Relaxed surfaces of ZrTe3 (P21/m)

Miller indices refer to the conventional cell with roughly a = 5.9 Å, b = 3.9 Å, c = 10.3 Å, beta = 97.9°. A slab's termination, or an adsorbate's site, needn't be the most stable one. Unless it was free, the lattice is the bulk crystal's, which may come from another functional.

A (001) slab (12 Te and 4 Zr atoms), relaxed in r2SCAN+D4:
16
Lattice="3.9577 0 0 0 5.9119 0 0 0 32.0437" pbc="T T F"
Te 0.989 0.604 7.525
Te 0.989 3.748 7.517
Zr 2.968 5.129 9.237
Te 2.968 2.171 10.368
Te 0.989 5.129 11.45
Zr 0.989 2.171 12.584
Te 2.968 0.794 14.319
Te 2.968 3.578 14.263
Te 0.989 5.118 17.725
Te 0.989 2.333 17.781
Zr 2.968 3.74 19.459
Te 2.968 0.783 20.594
Te 0.989 3.741 21.676
Zr 0.989 0.783 22.806
Te 2.968 2.164 24.527
Te 2.968 5.308 24.519
